Relaxed surfaces of Ni2Mo3O8 (P63mc)

Miller indices refer to the conventional cell with roughly a = 5.7 Å, c = 9.7 Å. A slab's termination, or an adsorbate's site, needn't be the most stable one. Unless it was free, the lattice is the bulk crystal's, which may come from another functional.

A (11-20) slab (18 Mo, 12 Ni and 48 O atoms, net moment 18 μB), relaxed in r2SCAN+U:
78
Lattice="9.9375 0 0 0 9.9507 0 0 0 23.2388" pbc="T T F"
O 8.124 4.089 7.043
O 3.238 5.9 6.977
O 5.258 2.959 7.425
O 0.184 7.001 7.437
Mo 4.105 4.605 7.933
Mo 9.015 5.371 8.002
Mo 1.909 6.737 8.344
Mo 6.878 3.211 8.425
O 0.872 4.858 8.529
Ni 9.797 1.455 8.748
O 3.031 3.154 8.704
O 5.845 5.059 8.656
O 2.974 8.324 8.674
O 7.944 1.631 8.768
Ni 4.306 1.658 8.845
O 7.938 6.778 8.839
Ni 4.832 8.452 8.85
O 0.609 9.729 8.779
O 5.601 0.177 8.863
Ni 9.217 8.273 8.871
O 3.103 5.633 9.607
O 8.084 4.264 9.776
Mo 1.847 4.014 9.976
O 0.749 7.459 10.015
O 3.003 0.785 10.09
O 5.679 2.475 10.077
O 0.577 2.397 10.247
Mo 6.768 5.89 10.153
O 7.951 9.144 10.18
Mo 6.816 0.759 10.326
Mo 1.846 9.191 10.252
O 5.528 7.539 10.367
Ni 9.128 3.303 11.415
O 2.958 3.224 11.519
O 0.677 4.808 11.538
Mo 1.84 1.357 11.557
O 7.89 1.814 11.635
O 5.533 5.14 11.607
Ni 9.872 6.636 11.566
O 2.88 8.156 11.597
O 0.446 9.85 11.575
O 5.418 0.154 11.668
Ni 4.948 3.291 11.687
Ni 4.102 6.63 11.658
O 7.87 6.731 11.666
Mo 6.772 8.598 11.666
O 0.619 2.457 12.88
O 5.483 7.559 12.935
Mo 1.827 9.206 12.916
Mo 6.842 0.767 12.978
O 2.989 0.817 13.061
Mo 1.855 4.067 13.089
O 7.946 9.149 13.145
O 2.941 5.693 13.242
O 0.68 7.479 13.162
O 5.801 2.537 13.298
Mo 6.725 5.918 13.259
O 7.982 4.287 13.741
Ni 4.274 1.662 14.319
O 5.571 0.222 14.439
Ni 9.804 1.525 14.362
Ni 9.223 8.27 14.412
Ni 4.807 8.491 14.434
O 0.591 9.785 14.361
O 3.076 3.207 14.452
O 2.947 8.313 14.499
O 7.941 1.679 14.59
O 0.822 4.87 14.626
Mo 1.87 6.72 14.748
O 7.898 6.834 14.695
O 5.782 5.023 14.843
Mo 6.862 3.2 15.006
Mo 9.013 5.387 15.285
Mo 4.046 4.551 15.478
O 0.275 7.024 15.784
O 5.285 2.905 15.935
O 3.146 5.89 16.234
O 8.127 3.997 16.252

A (11-20) slab (18 Mo, 12 Ni and 48 O atoms, net moment 24 μB), relaxed in r2SCAN+U:
78
Lattice="9.9375 0 0 0 9.9507 0 0 0 23.2388" pbc="T T F"
O 8.195 4.074 7.048
O 3.15 5.976 7.057
O 5.211 2.9 7.438
O 0.316 7.008 7.385
Mo 4.036 4.558 7.984
Mo 9.022 5.382 7.986
Mo 1.894 6.735 8.314
Mo 6.85 3.218 8.386
O 0.888 4.927 8.503
O 5.8 5.073 8.531
O 2.949 3.123 8.634
O 7.917 1.634 8.745
O 7.929 6.852 8.686
O 2.944 8.262 8.739
Ni 4.237 1.675 8.847
Ni 4.81 8.47 8.836
O 5.555 0.19 8.857
Ni 9.78 1.478 8.855
Ni 9.233 8.305 8.912
O 0.604 9.742 8.861
O 3.096 5.673 9.618
O 8.013 4.372 9.707
O 5.671 2.498 10.042
O 0.776 7.417 10.012
O 2.97 0.784 10.149
Mo 1.809 4.051 10.091
Mo 6.795 5.934 10.064
O 7.951 9.175 10.157
Mo 6.792 0.777 10.318
O 5.558 7.513 10.315
Mo 1.845 9.178 10.334
O 0.531 2.4 10.364
O 5.392 0.108 11.637
Mo 1.798 1.338 11.628
O 7.848 1.83 11.634
Ni 4.922 3.33 11.625
O 5.708 5.131 11.624
Ni 9.909 6.637 11.611
O 7.905 6.775 11.618
O 2.929 8.133 11.637
Mo 6.801 8.615 11.632
O 0.427 9.804 11.629
O 2.926 3.165 11.672
Ni 9.125 3.299 11.687
O 0.583 4.799 11.707
Ni 4.147 6.619 11.712
Mo 6.792 0.769 12.948
Mo 1.842 9.178 12.942
O 0.564 2.392 12.961
O 5.573 7.503 12.96
O 2.976 0.782 13.102
O 7.958 9.18 13.099
O 5.676 2.505 13.215
Mo 1.829 4.031 13.163
Mo 6.837 5.917 13.204
O 0.734 7.451 13.189
O 8.035 4.323 13.48
O 3.131 5.683 13.456
O 5.571 0.196 14.412
Ni 4.244 1.661 14.392
Ni 9.245 8.284 14.38
Ni 4.816 8.464 14.448
O 0.617 9.742 14.412
Ni 9.785 1.463 14.46
O 7.92 1.638 14.513
O 2.952 3.128 14.514
O 7.915 6.858 14.543
O 2.96 8.336 14.53
O 0.853 4.866 14.625
O 5.871 5.085 14.743
Mo 1.924 6.706 14.815
Mo 6.857 3.225 14.854
Mo 4.061 4.586 15.222
Mo 9.009 5.368 15.264
O 0.236 6.997 15.746
O 5.183 2.931 15.783
O 8.241 4.041 16.21
O 3.26 5.927 16.172

A (11-20) slab (18 Mo, 12 Ni and 48 O atoms, net moment 16 μB), relaxed in r2SCAN+U:
78
Lattice="9.9375 0 0 0 9.9507 0 0 0 23.2388" pbc="T T F"
O 8.149 4.056 6.982
O 3.181 5.943 6.994
O 0.338 7.05 7.274
O 5.26 2.924 7.45
Mo 9.042 5.405 7.726
Mo 4.068 4.564 7.974
Mo 1.911 6.745 8.223
O 0.832 4.952 8.397
O 2.951 3.11 8.531
Mo 6.864 3.237 8.465
O 5.823 5.077 8.612
O 7.956 1.645 8.71
O 2.983 8.244 8.666
O 5.59 0.178 8.847
Ni 9.817 1.469 8.786
Ni 4.262 1.682 8.826
O 8.066 6.747 8.753
O 0.624 9.732 8.795
Ni 9.257 8.296 8.887
Ni 4.814 8.5 8.927
O 3.047 5.676 9.539
O 0.819 7.416 9.915
Mo 1.768 4.031 9.977
O 7.937 4.258 9.971
O 2.978 0.792 10.102
O 5.66 2.486 10.058
Mo 6.886 5.888 10.125
O 7.968 9.138 10.153
Mo 6.82 0.771 10.274
O 0.545 2.369 10.3
Mo 1.874 9.169 10.255
O 5.609 7.501 10.35
O 2.9 3.185 11.548
O 5.447 0.122 11.637
Mo 1.805 1.349 11.6
O 7.818 1.806 11.638
Ni 9.1 3.308 11.553
O 0.564 4.787 11.577
Ni 0.033 6.637 11.578
O 2.904 8.12 11.621
O 0.454 9.769 11.581
Ni 4.876 3.318 11.663
O 5.696 5.143 11.694
Ni 4.199 6.672 11.676
O 7.981 6.74 11.707
Mo 6.845 8.602 11.665
O 0.533 2.375 12.866
Mo 1.827 9.183 12.947
Mo 6.791 0.778 13.022
O 5.567 7.543 12.974
O 2.969 0.792 13.093
Mo 1.798 4.045 13.144
O 5.681 2.497 13.239
Mo 6.822 5.937 13.237
O 7.966 9.181 13.153
O 0.725 7.424 13.253
O 8.03 4.359 13.599
O 3.076 5.699 13.622
O 5.547 0.186 14.444
Ni 9.77 1.494 14.389
Ni 4.228 1.677 14.409
Ni 9.234 8.313 14.387
O 0.602 9.763 14.396
O 2.928 8.268 14.529
Ni 4.793 8.475 14.455
O 7.918 1.64 14.578
O 2.924 3.106 14.621
O 7.903 6.876 14.613
O 0.86 4.929 14.743
O 5.771 5.085 14.72
Mo 6.842 3.236 14.93
Mo 1.876 6.736 14.947
Mo 4.003 4.551 15.259
Mo 9.017 5.391 15.267
O 5.174 2.915 15.834
O 0.321 7.032 15.889
O 8.141 4.11 16.241
O 3.112 5.951 16.205

A (11-20) slab (18 Mo, 12 Ni and 48 O atoms, net moment 18 μB), relaxed in r2SCAN+U:
78
Lattice="9.9375 0 0 0 9.9507 0 0 0 23.2388" pbc="T T F"
O 3.268 5.898 5.806
O 8.313 3.973 5.853
O 5.257 2.966 6.219
O 0.265 6.981 6.205
Mo 4.149 4.62 6.758
Mo 9.106 5.348 6.794
Mo 6.935 3.234 7.126
Mo 1.946 6.743 7.178
O 5.945 5.123 7.261
O 7.987 1.617 7.444
O 0.942 4.872 7.382
O 8.001 6.763 7.55
O 2.992 8.337 7.475
Ni 4.855 8.482 7.53
O 5.616 0.203 7.558
Ni 9.832 1.483 7.551
Ni 4.311 1.657 7.625
O 3.115 3.196 7.617
Ni 9.258 8.276 7.612
O 0.637 9.746 7.572
O 8.134 4.265 8.544
O 3.161 5.671 8.495
O 5.77 2.502 8.761
O 0.739 7.462 8.807
O 3.005 0.796 8.905
Mo 1.892 4.036 8.862
Mo 6.813 5.894 8.859
O 7.973 9.152 8.886
Mo 6.854 0.768 9.016
O 5.567 7.545 9.025
O 0.599 2.43 9.059
Mo 1.846 9.197 9.055
Ni 9.108 3.318 10.217
Ni 4.144 6.645 10.238
O 5.418 0.167 10.335
Ni 4.933 3.284 10.325
O 5.538 5.132 10.264
O 0.427 9.842 10.347
Mo 1.825 1.341 10.372
O 7.879 1.821 10.366
O 2.934 3.204 10.448
O 0.72 4.82 10.397
Ni 9.883 6.613 10.362
O 7.89 6.777 10.35
O 2.888 8.133 10.363
Mo 6.779 8.617 10.365
O 5.471 7.564 11.591
Mo 6.791 0.781 11.685
O 0.562 2.417 11.687
Mo 1.808 9.167 11.679
O 2.967 0.767 11.852
Mo 6.725 5.925 11.917
O 0.67 7.458 11.946
O 7.924 9.172 11.86
O 5.688 2.533 11.972
Mo 1.77 3.992 11.99
O 2.996 5.57 12.297
O 7.983 4.3 12.418
O 5.539 0.198 13.134
Ni 4.234 1.642 13.095
Ni 9.18 8.275 13.143
Ni 4.783 8.452 13.12
O 0.568 9.766 13.125
Ni 9.726 1.473 13.158
O 7.865 1.709 13.301
O 2.933 3.082 13.317
O 2.922 8.292 13.264
O 7.837 6.853 13.382
O 0.76 4.859 13.495
O 5.755 5.039 13.462
Mo 1.831 6.719 13.608
Mo 6.785 3.235 13.684
Mo 3.962 4.599 14.026
Mo 8.928 5.409 14.033
O 5.22 2.966 14.618
O 0.18 7.047 14.554
O 8.013 4.021 14.963
O 3.189 5.921 14.983

A (11-20) slab with H added as an adsorbate (1 H, 18 Mo, 12 Ni and 48 O atoms, net moment 17 μB), relaxed in r2SCAN+U with the first 20 atoms held:
79
Lattice="9.9375 0 0 0 9.9507 0 0 0 23.2388" pbc="T T F"
O 3.268 5.898 5.806
O 8.313 3.973 5.853
O 5.257 2.966 6.219
O 0.265 6.981 6.205
Mo 4.149 4.62 6.758
Mo 9.106 5.348 6.794
Mo 6.935 3.234 7.126
Mo 1.946 6.743 7.178
O 5.945 5.123 7.261
O 7.987 1.617 7.444
O 0.942 4.872 7.382
O 8.001 6.763 7.55
O 2.992 8.337 7.475
Ni 4.855 8.482 7.53
O 5.616 0.203 7.558
Ni 9.832 1.483 7.551
Ni 4.311 1.657 7.625
O 3.115 3.196 7.617
Ni 9.258 8.276 7.612
O 0.637 9.746 7.572
O 8.129 4.264 8.532
O 3.157 5.687 8.508
O 5.769 2.498 8.769
O 0.746 7.466 8.821
O 3 0.8 8.905
Mo 1.89 4.047 8.878
Mo 6.816 5.893 8.854
O 7.981 9.155 8.892
Mo 6.852 0.768 9.018
O 0.624 2.408 9.043
O 5.577 7.549 9.03
Mo 1.835 9.198 9.034
Ni 9.122 3.313 10.198
Ni 4.169 6.625 10.246
O 5.424 0.169 10.348
Ni 4.932 3.278 10.339
O 0.651 4.812 10.331
O 5.55 5.12 10.267
O 2.956 8.153 10.335
Mo 1.825 1.339 10.38
O 7.872 1.822 10.37
O 2.937 3.183 10.43
Ni 9.885 6.616 10.378
O 7.888 6.772 10.355
Mo 6.786 8.616 10.372
O 0.443 9.812 10.37
O 0.518 2.388 11.606
O 5.484 7.561 11.601
Mo 1.888 9.109 11.61
Mo 6.797 0.78 11.7
O 2.947 0.762 11.878
Mo 6.727 5.91 11.924
O 7.943 9.179 11.867
O 5.696 2.531 11.996
Mo 1.778 4.006 11.997
O 0.69 7.524 11.968
O 3.054 5.657 12.353
O 7.989 4.293 12.456
O 5.537 0.195 13.142
Ni 4.232 1.65 13.125
Ni 9.145 8.26 13.147
Ni 4.778 8.448 13.125
Ni 9.713 1.705 13.161
O 7.864 1.682 13.341
O 2.905 8.352 13.304
O 0.541 9.869 13.287
O 2.926 3.047 13.444
O 7.832 6.846 13.382
O 5.753 5.031 13.472
O 0.769 4.864 13.565
Mo 1.858 6.698 13.648
Mo 6.776 3.233 13.716
Mo 3.95 4.592 14.009
Mo 8.934 5.406 14.053
H 1.076 9.728 14.08
O 0.172 7.094 14.538
O 5.246 2.96 14.664
O 8.03 4.011 14.985
O 3.183 5.937 15.001

A (11-20) slab with H added as an adsorbate (1 H, 18 Mo, 12 Ni and 48 O atoms, net moment 17 μB), relaxed in r2SCAN+U with the first 20 atoms held:
79
Lattice="9.9375 0 0 0 9.9507 0 0 0 23.2388" pbc="T T F"
O 3.268 5.898 5.806
O 8.313 3.973 5.853
O 5.257 2.966 6.219
O 0.265 6.981 6.205
Mo 4.149 4.62 6.758
Mo 9.106 5.348 6.794
Mo 6.935 3.234 7.126
Mo 1.946 6.743 7.178
O 5.945 5.123 7.261
O 7.987 1.617 7.444
O 0.942 4.872 7.382
O 8.001 6.763 7.55
O 2.992 8.337 7.475
Ni 4.855 8.482 7.53
O 5.616 0.203 7.558
Ni 9.832 1.483 7.551
Ni 4.311 1.657 7.625
O 3.115 3.196 7.617
Ni 9.258 8.276 7.612
O 0.637 9.746 7.572
O 8.118 4.268 8.533
O 3.159 5.697 8.515
O 5.783 2.498 8.775
O 0.755 7.478 8.797
O 3.022 0.803 8.923
Mo 1.896 4.058 8.893
Mo 6.808 5.896 8.858
O 7.969 9.146 8.891
Mo 6.834 0.763 8.999
O 0.631 2.42 9.032
O 5.564 7.558 9.036
Mo 1.859 9.213 9.054
Ni 9.153 3.334 10.189
Ni 4.115 6.647 10.236
O 5.417 0.182 10.342
O 7.932 1.812 10.331
Ni 4.907 3.276 10.33
O 0.61 4.837 10.301
O 5.524 5.128 10.27
Mo 1.822 1.358 10.393
O 2.945 3.218 10.448
Ni 9.88 6.665 10.354
O 7.865 6.776 10.374
O 2.865 8.147 10.401
Mo 6.775 8.626 10.363
O 0.435 9.833 10.357
Mo 6.848 0.859 11.592
O 0.511 2.42 11.605
O 5.471 7.579 11.586
Mo 1.79 9.192 11.738
O 2.964 0.786 11.891
Mo 6.697 5.918 11.93
O 7.884 9.203 11.88
O 5.657 2.454 11.99
Mo 1.749 4.056 11.978
O 0.656 7.469 11.976
O 7.941 4.29 12.44
O 3.045 5.689 12.409
Ni 9.734 1.531 13.11
Ni 4.692 8.255 13.133
O 0.524 9.791 13.144
Ni 4.173 1.682 13.151
Ni 9.157 8.285 13.153
O 5.485 0.096 13.27
O 7.848 1.691 13.299
O 2.902 3.106 13.416
O 7.797 6.87 13.39
O 2.875 8.374 13.371
O 0.733 4.898 13.543
O 5.736 5.024 13.484
Mo 6.787 3.245 13.714
Mo 1.806 6.734 13.679
Mo 3.924 4.624 14.04
H 6.004 0.171 14.084
Mo 8.903 5.432 14.055
O 5.229 2.898 14.616
O 0.119 7.073 14.583
O 7.976 4.042 15.002
O 3.173 5.965 15.033

A (11-20) slab with H added as an adsorbate (1 H, 18 Mo, 12 Ni and 48 O atoms, net moment 19 μB), relaxed in r2SCAN+U with the first 20 atoms held:
79
Lattice="9.9375 0 0 0 9.9507 0 0 0 23.2388" pbc="T T F"
O 3.268 5.898 5.806
O 8.313 3.973 5.853
O 5.257 2.966 6.219
O 0.265 6.981 6.205
Mo 4.149 4.62 6.758
Mo 9.106 5.348 6.794
Mo 6.935 3.234 7.126
Mo 1.946 6.743 7.178
O 5.945 5.123 7.261
O 7.987 1.617 7.444
O 0.942 4.872 7.382
O 8.001 6.763 7.55
O 2.992 8.337 7.475
Ni 4.855 8.482 7.53
O 5.616 0.203 7.558
Ni 9.832 1.483 7.551
Ni 4.311 1.657 7.625
O 3.115 3.196 7.617
Ni 9.258 8.276 7.612
O 0.637 9.746 7.572
O 8.136 4.264 8.533
O 3.166 5.676 8.495
O 5.721 2.524 8.742
O 0.759 7.47 8.798
O 3.027 0.798 8.931
Mo 1.912 4.035 8.874
Mo 6.808 5.893 8.864
O 7.974 9.148 8.875
Mo 6.859 0.782 9.002
O 5.572 7.544 9.03
Mo 1.858 9.212 9.05
O 0.628 2.417 9.057
Ni 9.095 3.288 10.137
Ni 4.137 6.662 10.187
O 5.528 5.128 10.277
Ni 9.854 6.646 10.343
O 0.439 9.848 10.35
O 5.48 0.224 10.408
Mo 1.844 1.352 10.399
O 7.813 1.863 10.358
Ni 5.007 3.237 10.424
O 0.674 4.816 10.396
O 7.861 6.71 10.415
O 2.845 8.13 10.396
Mo 6.821 8.632 10.383
O 2.967 3.227 10.47
O 5.432 7.576 11.581
O 0.558 2.41 11.699
Mo 1.768 9.179 11.732
O 2.958 0.763 11.913
Mo 6.759 0.899 11.869
O 7.877 9.127 11.901
Mo 1.718 4.025 11.99
Mo 6.637 5.927 11.989
O 0.615 7.465 11.967
O 5.539 2.595 12.215
O 2.935 5.578 12.37
O 7.843 4.303 12.591
Ni 4.697 8.24 13.149
Ni 9.112 8.269 13.148
O 0.497 9.793 13.127
Ni 9.638 1.505 13.16
Ni 4.096 1.67 13.241
O 2.854 8.297 13.343
O 2.797 3.094 13.403
O 5.385 0.095 13.478
O 7.787 1.764 13.549
O 0.65 4.892 13.482
O 7.738 6.872 13.469
O 5.634 5.097 13.58
Mo 1.73 6.724 13.65
Mo 6.689 3.313 13.88
Mo 3.84 4.612 14.109
Mo 8.844 5.445 14.122
H 5.847 0.155 14.325
O 0.101 7.081 14.608
O 5.1 3.009 14.787
O 3.05 5.921 15.069
O 7.898 4.145 15.153

A (11-20) slab with H added as an adsorbate (1 H, 18 Mo, 12 Ni and 48 O atoms, net moment 21 μB), relaxed in r2SCAN+U with the first 20 atoms held:
79
Lattice="9.9375 0 0 0 9.9507 0 0 0 23.2388" pbc="T T F"
O 3.268 5.898 5.806
O 8.313 3.973 5.853
O 5.257 2.966 6.219
O 0.265 6.981 6.205
Mo 4.149 4.62 6.758
Mo 9.106 5.348 6.794
Mo 6.935 3.234 7.126
Mo 1.946 6.743 7.178
O 5.945 5.123 7.261
O 7.987 1.617 7.444
O 0.942 4.872 7.382
O 8.001 6.763 7.55
O 2.992 8.337 7.475
Ni 4.855 8.482 7.53
O 5.616 0.203 7.558
Ni 9.832 1.483 7.551
Ni 4.311 1.657 7.625
O 3.115 3.196 7.617
Ni 9.258 8.276 7.612
O 0.637 9.746 7.572
O 8.131 4.272 8.541
O 3.164 5.654 8.484
O 5.765 2.501 8.766
O 0.75 7.469 8.797
O 3.015 0.803 8.912
Mo 1.893 4.036 8.861
Mo 6.805 5.898 8.851
O 7.973 9.152 8.881
Mo 6.852 0.767 9.019
O 5.551 7.54 9.039
O 0.596 2.438 9.052
Mo 1.855 9.208 9.051
Ni 9.125 3.313 10.232
O 5.415 0.159 10.334
Ni 4.953 3.294 10.336
O 5.584 5.129 10.287
Ni 9.877 6.645 10.343
Mo 1.826 1.356 10.375
O 7.883 1.821 10.366
O 0.734 4.857 10.408
Ni 4.133 6.616 10.357
O 7.882 6.76 10.356
O 2.862 8.128 10.394
Mo 6.775 8.608 10.353
O 0.436 9.846 10.354
O 2.942 3.224 10.465
O 5.511 7.559 11.616
Mo 6.798 0.767 11.673
O 0.569 2.468 11.663
Mo 1.818 9.179 11.716
O 7.93 9.161 11.842
O 2.969 0.783 11.858
Mo 6.751 5.919 11.941
O 5.699 2.529 11.983
Mo 1.817 4.067 11.97
O 0.627 7.47 11.959
O 3.208 5.586 12.169
O 7.996 4.26 12.432
O 5.559 0.195 13.127
Ni 9.762 1.526 13.132
Ni 4.234 1.618 13.092
Ni 9.175 8.323 13.146
Ni 4.756 8.462 13.106
O 0.546 9.79 13.15
O 7.887 1.674 13.292
O 2.934 3.083 13.298
O 2.921 8.371 13.256
O 0.678 4.833 13.44
O 7.892 6.864 13.397
O 5.85 5.044 13.548
Mo 1.87 6.625 13.49
Mo 6.809 3.183 13.704
Mo 4.045 4.549 13.957
Mo 8.882 5.355 14.01
O 5.246 2.911 14.625
O 0.151 7.128 14.739
O 3.104 5.761 14.92
O 8.023 3.981 15.003
H 0.285 7.474 15.626

A (11-20) slab with H added as an adsorbate (1 H, 18 Mo, 12 Ni and 48 O atoms, net moment 19 μB), relaxed in r2SCAN+U with the first 20 atoms held:
79
Lattice="9.9375 0 0 0 9.9507 0 0 0 23.2388" pbc="T T F"
O 3.268 5.898 5.806
O 8.313 3.973 5.853
O 5.257 2.966 6.219
O 0.265 6.981 6.205
Mo 4.149 4.62 6.758
Mo 9.106 5.348 6.794
Mo 6.935 3.234 7.126
Mo 1.946 6.743 7.178
O 5.945 5.123 7.261
O 7.987 1.617 7.444
O 0.942 4.872 7.382
O 8.001 6.763 7.55
O 2.992 8.337 7.475
Ni 4.855 8.482 7.53
O 5.616 0.203 7.558
Ni 9.832 1.483 7.551
Ni 4.311 1.657 7.625
O 3.115 3.196 7.617
Ni 9.258 8.276 7.612
O 0.637 9.746 7.572
O 8.125 4.27 8.526
O 3.162 5.684 8.508
O 5.765 2.503 8.768
Mo 6.814 5.897 8.848
O 0.753 7.47 8.8
O 3.015 0.802 8.928
Mo 1.892 4.046 8.882
O 7.976 9.154 8.888
Mo 6.849 0.77 9.013
O 0.622 2.415 9.036
O 5.57 7.551 9.027
Mo 1.857 9.209 9.049
Ni 9.13 3.304 10.18
Ni 4.154 6.657 10.236
O 5.418 0.165 10.34
Ni 4.919 3.295 10.333
O 0.63 4.821 10.325
O 5.563 5.139 10.277
Mo 1.813 1.35 10.396
O 7.855 1.833 10.372
Ni 9.887 6.649 10.361
O 7.873 6.75 10.383
O 2.846 8.117 10.41
Mo 6.783 8.619 10.367
O 0.444 9.807 10.375
O 2.925 3.226 10.468
O 0.498 2.43 11.614
O 5.484 7.577 11.59
Mo 6.78 0.784 11.695
Mo 1.824 9.168 11.76
O 2.945 0.79 11.9
O 7.922 9.175 11.861
O 5.661 2.543 12.007
Mo 1.743 4.049 12.008
Mo 6.701 5.934 11.952
O 0.664 7.413 12.032
O 3.298 5.506 12.397
O 7.935 4.296 12.517
O 5.536 0.208 13.144
Ni 9.739 1.516 13.111
Ni 4.207 1.644 13.138
Ni 4.748 8.47 13.094
Ni 9.162 8.309 13.156
O 0.526 9.777 13.169
O 7.859 1.712 13.339
O 2.922 8.325 13.302
O 2.908 3.083 13.442
O 7.855 6.869 13.413
O 5.734 5.053 13.533
O 0.638 4.844 13.583
Mo 1.854 6.582 13.563
Mo 6.771 3.205 13.716
Mo 3.957 4.566 14.041
Mo 8.834 5.373 14.086
O 5.156 2.979 14.638
O 0.131 7.163 14.762
O 7.92 4.002 15.063
O 3.147 5.63 15.16
H 0.27 7.563 15.624

A (11-20) slab with H added as an adsorbate (1 H, 18 Mo, 12 Ni and 48 O atoms, net moment 19 μB), relaxed in r2SCAN+U with the first 20 atoms held:
79
Lattice="9.9375 0 0 0 9.9507 0 0 0 23.2388" pbc="T T F"
O 3.268 5.898 5.806
O 8.313 3.973 5.853
O 5.257 2.966 6.219
O 0.265 6.981 6.205
Mo 4.149 4.62 6.758
Mo 9.106 5.348 6.794
Mo 6.935 3.234 7.126
Mo 1.946 6.743 7.178
O 5.945 5.123 7.261
O 7.987 1.617 7.444
O 0.942 4.872 7.382
O 8.001 6.763 7.55
O 2.992 8.337 7.475
Ni 4.855 8.482 7.53
O 5.616 0.203 7.558
Ni 9.832 1.483 7.551
Ni 4.311 1.657 7.625
O 3.115 3.196 7.617
Ni 9.258 8.276 7.612
O 0.637 9.746 7.572
O 8.13 4.267 8.524
O 3.168 5.693 8.507
O 5.763 2.503 8.766
O 0.74 7.466 8.814
O 3.006 0.804 8.919
Mo 1.893 4.052 8.88
Mo 6.82 5.894 8.851
O 7.984 9.155 8.895
Mo 6.847 0.764 9.012
O 0.639 2.411 9.029
O 5.586 7.551 9.016
Mo 1.853 9.201 9.046
Ni 9.129 3.29 10.147
Ni 4.165 6.672 10.175
O 5.419 0.155 10.336
Ni 4.91 3.3 10.324
O 0.615 4.811 10.31
O 5.57 5.143 10.298
Mo 1.818 1.348 10.402
O 7.84 1.837 10.372
Ni 9.893 6.637 10.389
O 7.873 6.741 10.389
O 2.885 8.132 10.377
Mo 6.79 8.617 10.371
O 0.445 9.813 10.375
O 2.913 3.224 10.461
O 0.467 2.392 11.595
O 5.467 7.566 11.584
Mo 6.782 0.78 11.702
Mo 1.833 9.181 11.72
O 2.965 0.794 11.887
O 7.926 9.173 11.873
O 5.637 2.538 11.989
Mo 1.694 4.012 12.008
Mo 6.704 5.946 11.994
O 0.733 7.426 12.022
O 3.099 5.524 12.536
O 8.021 4.409 12.67
O 5.516 0.225 13.149
Ni 9.706 1.493 13.103
Ni 4.798 8.474 13.103
Ni 4.194 1.69 13.174
Ni 9.205 8.313 13.165
O 0.575 9.778 13.156
O 7.844 1.664 13.314
O 2.944 8.282 13.324
O 2.85 3.093 13.463
O 5.665 5.095 13.546
O 7.848 6.905 13.46
Mo 6.743 3.228 13.63
O 0.722 4.932 13.596
Mo 1.857 6.723 13.669
Mo 3.918 4.547 14.119
Mo 8.948 5.53 14.179
O 0.213 7.132 14.644
O 5.066 2.999 14.668
O 8.01 4.074 15.208
O 3.146 5.678 15.221
H 7.744 4.161 16.127

A (11-20) slab with H added as an adsorbate (1 H, 18 Mo, 12 Ni and 48 O atoms, net moment 19 μB), relaxed in r2SCAN+U with the first 20 atoms held:
79
Lattice="9.9375 0 0 0 9.9507 0 0 0 23.2388" pbc="T T F"
O 3.268 5.898 5.806
O 8.313 3.973 5.853
O 5.257 2.966 6.219
O 0.265 6.981 6.205
Mo 4.149 4.62 6.758
Mo 9.106 5.348 6.794
Mo 6.935 3.234 7.126
Mo 1.946 6.743 7.178
O 5.945 5.123 7.261
O 7.987 1.617 7.444
O 0.942 4.872 7.382
O 8.001 6.763 7.55
O 2.992 8.337 7.475
Ni 4.855 8.482 7.53
O 5.616 0.203 7.558
Ni 9.832 1.483 7.551
Ni 4.311 1.657 7.625
O 3.115 3.196 7.617
Ni 9.258 8.276 7.612
O 0.637 9.746 7.572
O 8.127 4.261 8.524
O 3.157 5.686 8.519
O 5.763 2.499 8.774
O 0.719 7.463 8.77
O 3.02 0.79 8.933
Mo 1.888 4.046 8.887
Mo 6.838 5.895 8.856
O 7.989 9.162 8.884
Mo 6.853 0.769 9.012
O 0.624 2.403 9.045
O 5.584 7.553 9.031
Mo 1.853 9.202 9.036
Ni 9.131 3.31 10.188
Ni 4.158 6.668 10.243
O 5.433 0.147 10.345
Ni 4.925 3.303 10.336
O 0.61 4.823 10.332
O 5.579 5.144 10.284
Mo 1.821 1.342 10.401
O 7.863 1.828 10.372
Ni 0.045 6.707 10.427
O 7.964 6.747 10.353
Mo 6.814 8.61 10.365
O 0.471 9.77 10.413
O 2.927 3.226 10.471
O 2.777 8.086 10.45
O 0.512 2.426 11.619
O 5.509 7.567 11.591
Mo 6.793 0.774 11.695
O 2.943 0.793 11.925
Mo 6.761 5.941 11.923
Mo 1.829 9.157 11.86
O 7.939 9.172 11.876
O 5.678 2.537 11.997
Mo 1.745 4.057 12.012
O 0.644 7.405 12.185
O 3.276 5.533 12.439
O 7.977 4.294 12.496
O 5.546 0.207 13.143
Ni 9.757 1.539 13.127
Ni 4.224 1.65 13.14
Ni 4.779 8.455 13.103
Ni 9.144 8.335 13.236
O 0.522 9.794 13.235
O 7.873 1.713 13.335
O 2.934 3.103 13.438
O 7.862 6.871 13.428
O 2.959 8.34 13.382
O 5.756 5.051 13.476
O 0.678 4.845 13.625
Mo 6.795 3.211 13.692
Mo 1.875 6.594 13.667
Mo 3.992 4.575 14.045
Mo 8.858 5.376 14.082
O 5.188 2.99 14.626
O 0.116 7.139 14.852
O 7.932 4.012 15.047
O 3.219 5.623 15.206
H 0.204 7.48 15.745
